Relaxed point defects in FeRh5Al4 (P4/mmm)

Each is one defect in a periodic cell, named by the atoms that it adds and removes. Nearby atoms may have rearranged, and its site needn't be the most stable one. Unless it was free, the lattice is the bulk crystal's, which may come from another functional.

One Fe vacancy (Al40Fe9Rh50, net moment 39.7 μB), relaxed in r2SCAN:
99
Lattice="-2.9762 8.9285 0 -8.9285 -2.9762 0 5.9523 20.8332 14.9466" pbc="T T T"
Fe -8.935 -0.052 0
Fe -5.977 -0.008 0
Fe -2.925 -0.006 0
Fe -8.937 3.001 0
Fe -5.952 2.976 0
Fe -2.968 2.952 0
Fe -8.98 5.958 0
Fe -5.928 5.96 0
Fe -2.969 6.004 0
Rh -7.458 1.499 1.505
Rh -4.476 1.47 1.505
Rh -1.485 1.476 1.505
Rh -7.428 4.481 1.505
Rh -4.446 4.452 1.505
Rh -1.488 4.464 1.497
Rh -10.428 7.436 1.504
Rh -7.441 7.44 1.495
Rh -4.453 7.445 1.505
Rh -1.492 7.452 1.505
Al -2.976 8.928 2.947
Al -5.952 2.976 2.967
Al -2.958 2.953 2.958
Al -8.935 5.957 2.967
Al -5.929 5.97 2.957
Al -2.971 5.958 2.967
Al -0.018 5.975 2.957
Al -8.952 8.91 2.957
Al -5.947 8.923 2.968
Al -2.982 11.898 2.967
Rh -7.439 4.468 4.486
Rh -4.46 4.462 4.488
Rh -7.441 7.44 4.487
Rh -4.46 7.442 4.501
Rh -1.491 7.444 4.5
Rh -7.442 10.413 4.488
Rh -4.462 10.412 4.501
Rh -1.493 10.414 4.5
Rh -4.464 13.392 4.489
Rh -1.492 13.394 4.487
Al -5.95 5.952 5.968
Al -5.954 8.928 5.974
Al -2.977 8.928 5.979
Al 0.002 8.929 5.972
Al -5.953 11.903 5.969
Al -2.977 11.906 5.974
Al -0.002 11.905 5.968
Al -5.952 14.879 5.974
Al -2.976 14.882 5.968
Al 0 14.881 5.968
Rh -4.467 10.417 7.478
Rh -1.489 10.418 7.473
Rh 1.488 10.418 7.469
Rh -7.439 13.392 7.473
Rh -4.464 13.391 7.474
Rh -1.488 13.394 7.472
Rh 1.487 13.394 7.474
Rh -7.441 16.368 7.477
Rh -4.463 16.367 7.473
Rh -1.486 16.369 7.468
Al -5.953 11.905 8.979
Al -2.977 11.903 8.979
Al -0.001 11.907 8.972
Al -5.95 14.88 8.979
Al -2.975 14.879 8.973
Al 0.001 14.883 8.977
Al -5.954 17.856 8.974
Al -2.976 17.857 8.968
Al 0.002 17.858 8.972
Al -0.002 20.834 8.979
Rh -4.459 16.371 10.447
Rh -1.49 16.374 10.445
Rh -4.462 19.341 10.447
Rh -1.492 19.343 10.446
Rh -4.46 13.391 10.459
Rh -1.488 13.393 10.457
Rh 1.49 16.373 10.458
Rh 1.488 19.345 10.459
Rh -1.492 22.323 10.459
Rh 1.486 22.318 10.46
Al -2.971 14.888 11.979
Al -2.976 17.857 12
Al -0.006 17.863 11.979
Al 2.999 17.876 11.989
Al -5.934 20.81 11.989
Al -2.982 20.827 11.979
Al -0.023 20.815 11.99
Al 2.982 20.828 11.98
Al -2.995 23.833 11.989
Al 0 23.81 11.979
Rh -4.46 19.334 13.441
Rh -1.499 19.341 13.442
Rh 4.476 19.35 13.443
Rh -1.506 22.334 13.441
Rh 1.476 22.304 13.442
Rh -4.468 25.31 13.441
Rh -1.476 25.316 13.441
Rh 1.506 25.286 13.441
Rh 1.488 19.346 13.452
Rh -4.464 22.322 13.45

One Rh vacancy (Al40Fe10Rh49, net moment 43.6 μB), relaxed in r2SCAN:
99
Lattice="-2.9762 8.9285 0 -8.9285 -2.9762 0 5.9523 20.8332 14.9466" pbc="T T T"
Fe -8.929 0.01 0
Fe -2.981 -0.006 0.005
Fe -8.925 2.979 -0.001
Fe -5.952 2.982 0
Fe -2.985 2.983 0.006
Fe -5.952 5.947 0
Fe -2.979 5.949 0.001
Fe -2.976 8.918 0
Rh -7.439 1.492 1.528
Rh -4.465 1.489 1.529
Rh -1.49 1.487 1.529
Rh -7.44 4.464 1.531
Rh -4.466 4.466 1.538
Rh -1.488 4.465 1.529
Rh -10.415 7.439 1.483
Rh -7.44 7.439 1.528
Rh -4.465 7.438 1.529
Rh -1.486 7.436 1.527
Al -5.959 2.975 3.007
Al -2.974 2.969 3.005
Al -8.932 5.955 2.989
Al -5.953 5.96 3.007
Al -2.969 5.953 3.006
Al 0 5.952 3.007
Al -8.932 8.926 2.989
Al -5.952 8.929 3.006
Al -2.973 8.931 2.988
Al -2.974 11.9 2.988
Rh -7.447 4.474 4.513
Rh -4.464 4.464 4.512
Rh -7.45 7.443 4.515
Rh -4.454 7.447 4.513
Rh -1.486 7.45 4.515
Rh -7.45 10.41 4.513
Rh -4.454 10.414 4.518
Rh -1.488 10.416 4.465
Rh -4.458 13.382 4.513
Rh -1.491 13.383 4.516
Al -5.945 5.967 5.989
Al -5.952 8.929 5.987
Al -2.912 8.983 6.042
Al -0.056 8.993 6.041
Al -2.92 11.839 6.042
Al -5.959 11.889 5.989
Al -0.065 11.85 6.041
Al -5.937 14.873 5.989
Al -2.976 14.881 5.987
Al -0.015 14.889 5.989
Rh -4.498 10.4 7.475
Rh 1.522 10.433 7.472
Rh -4.459 13.349 7.473
Rh -7.44 13.393 7.473
Rh -1.504 13.429 7.473
Rh 1.445 13.388 7.473
Rh -4.449 16.333 7.473
Rh -7.397 16.373 7.473
Rh -1.493 16.413 7.473
Al -2.92 11.84 8.905
Al -0.064 11.851 8.905
Al -5.888 17.912 8.906
Al -3.032 17.922 8.904
Al -5.96 11.89 8.958
Al -5.937 14.873 8.958
Al -2.976 14.881 8.96
Al -0.015 14.889 8.957
Al 0.007 17.872 8.957
Al 0 20.833 8.959
Rh -4.458 13.383 10.433
Rh -1.49 13.383 10.431
Rh -4.461 16.379 10.431
Rh -1.495 16.38 10.434
Rh 1.488 16.369 10.434
Rh -1.498 19.348 10.429
Rh 1.498 19.352 10.434
Rh -1.498 22.315 10.434
Rh 1.497 22.318 10.431
Rh -4.464 19.346 10.482
Al -2.976 14.882 11.94
Al -0.002 17.865 11.941
Al 2.983 17.858 11.94
Al -0.001 20.833 11.941
Al -2.983 23.809 11.94
Al 0.001 23.802 11.94
Al -2.978 17.862 11.959
Al -5.949 20.83 11.957
Al -2.979 20.83 11.959
Al 2.98 20.836 11.958
Rh -1.486 19.346 13.418
Rh 1.489 19.344 13.417
Rh 4.463 19.341 13.419
Rh -4.466 22.325 13.419
Rh -1.487 22.324 13.418
Rh 1.487 22.323 13.419
Rh -4.464 25.297 13.418
Rh -1.486 25.296 13.409
Rh 1.487 25.298 13.415
Rh -4.466 19.346 13.463
Fe 0.005 20.839 14.942
Fe -2.968 26.778 14.941

One Al vacancy (Al39Fe10Rh50, net moment 43.4 μB), relaxed in r2SCAN:
99
Lattice="-2.9762 8.9285 0 -8.9285 -2.9762 0 5.9523 20.8332 14.9466" pbc="T T T"
Fe -8.927 -2.977 -0.001
Fe -8.928 0.006 0.004
Fe -5.957 0.003 0.01
Fe -2.981 -0.001 0.006
Fe -8.926 2.978 0.008
Fe -5.954 2.977 0.011
Fe -2.977 2.976 0.01
Fe -5.951 5.948 0.01
Fe -2.974 5.947 0.004
Fe -8.925 5.951 0.004
Rh -7.446 1.491 1.536
Rh -4.467 1.483 1.536
Rh -1.483 1.482 1.513
Rh -7.438 4.469 1.536
Rh -4.459 4.461 1.536
Rh -1.487 4.464 1.532
Rh -10.423 7.436 1.513
Rh -7.441 7.44 1.532
Rh -4.457 7.443 1.513
Rh -1.492 7.446 1.513
Al -5.952 2.976 3.005
Al -2.958 2.954 3.014
Al -8.938 5.956 3.007
Al -5.931 5.97 3.014
Al -2.972 5.962 3.008
Al -0.018 5.974 3.015
Al -8.95 8.911 3.014
Al -5.943 8.924 3.006
Al -2.977 8.928 3.046
Al -2.98 11.894 3.008
Rh -7.428 4.476 4.51
Rh -4.452 4.452 4.51
Rh -7.44 7.44 4.512
Rh -4.463 7.435 4.498
Rh -1.483 7.443 4.498
Rh -7.453 10.404 4.51
Rh -4.47 10.414 4.498
Rh -1.49 10.421 4.498
Rh -4.464 13.392 4.512
Rh -1.501 13.405 4.51
Al -5.936 5.964 5.978
Al -5.898 8.924 5.978
Al -0.055 8.933 5.978
Al -2.981 11.849 5.978
Al -5.94 11.887 5.978
Al -0.017 11.893 5.978
Al -5.948 14.936 5.978
Al -2.988 14.898 5.978
Al 0 14.881 5.979
Rh -4.471 10.415 7.475
Rh -1.489 10.423 7.475
Rh 1.488 10.417 7.463
Rh -7.428 13.38 7.466
Rh -4.464 13.392 7.463
Rh -1.5 13.406 7.466
Rh 1.475 13.38 7.466
Rh -7.44 16.363 7.475
Rh -4.458 16.37 7.474
Rh -1.475 16.381 7.465
Al -5.935 11.884 8.94
Al -2.981 11.895 8.946
Al -0.021 11.888 8.94
Al -5.948 14.891 8.946
Al -2.993 14.902 8.94
Al -5.952 17.857 8.906
Al -2.986 17.861 8.946
Al 0.021 17.874 8.94
Al 0.01 20.829 8.946
Al 0 14.881 8.95
Rh -4.464 13.393 10.434
Rh -1.493 13.396 10.431
Rh -4.467 16.375 10.448
Rh -1.485 16.374 10.43
Rh 1.494 16.367 10.431
Rh -4.47 19.343 10.448
Rh -1.488 19.345 10.433
Rh 1.494 19.348 10.449
Rh -1.491 22.317 10.431
Rh 1.491 22.316 10.449
Al -2.977 14.884 11.948
Al 0.002 17.858 11.948
Al -2.978 20.833 11.948
Al -2.976 23.81 11.946
Al 0.001 23.807 11.948
Al -2.975 17.858 11.952
Al 2.977 17.857 11.954
Al -5.953 20.834 11.953
Al -0.001 20.833 11.954
Al 2.976 20.834 11.958
Rh -4.464 19.347 13.426
Rh -1.487 19.346 13.419
Rh 1.487 19.344 13.428
Rh 4.465 19.344 13.426
Rh -4.464 22.323 13.419
Rh -1.489 22.323 13.419
Rh 1.486 22.323 13.429
Rh -4.462 25.297 13.417
Rh -1.487 25.296 13.419
Rh 1.488 25.296 13.422
